Relaxed crystal structures

Rb3DyO3 (C2/m), relaxed in r2SCAN+rVV10:
{"group": "C2/m", "cell": {"a": 7.673, "b": 12.107, "c": 7.112, "beta": 99.18}, "sites": [["Rb", "4g", 0, 0.2008, 0], ["Rb", "4h", 0, 0.2573, 0.5], ["Rb", "4i", 0.3601, 0, 0.1375], ["Dy", "4i", 0.1818, 0, 0.6463], ["O", "4i", 0.0973, 0, 0.3363], ["O", "8j", 0.1878, 0.3586, 0.2321]]}

CsDyO2 (P63/mmc), relaxed in r2SCAN+rVV10:
{"group": "P6_3/mmc", "cell": {"a": 3.518, "c": 13.577}, "sites": [["Cs", "2c", "1/3", "2/3", 0.25], ["Dy", "2a", 0, 0, 0], ["O", "4f", "1/3", "2/3", 0.5827]]}

RbTbO2 (R-3m), relaxed in r2SCAN+rVV10:
{"group": "R-3m", "cell": {"a": 3.489, "c": 19.455}, "sites": [["Rb", "3a", 0, 0, 0], ["Tb", "3b", 0, 0, 0.5], ["O", "6c", 0, 0, 0.2259]]}

ScO2 (C2/m), relaxed in r2SCAN+rVV10:
{"group": "C2/m", "cell": {"a": 6.557, "b": 3.358, "c": 5.727, "beta": 95.84}, "sites": [["Sc", "4i", 0.1784, 0, 0.2255], ["O", "4i", 0.1424, 0, 0.8531], ["O", "4i", 0.4008, 0, 0.5457]]}

Li2O (Fm-3m), relaxed in r2SCAN+rVV10:
{"group": "Fm-3m", "cell": {"a": 4.572}, "sites": [["Li", "8c", 0.25, 0.25, 0.25], ["O", "4a", 0, 0, 0]]}

Ho3ScO6 (Ia-3), relaxed in r2SCAN+rVV10:
{"group": "Ia-3", "cell": {"a": 10.336}, "sites": [["Sc", "8b", 0.25, 0.25, 0.25], ["Ho", "24d", 0.9646, 0, 0.25], ["O", "48e", 0.3867, 0.1575, 0.3775]]}
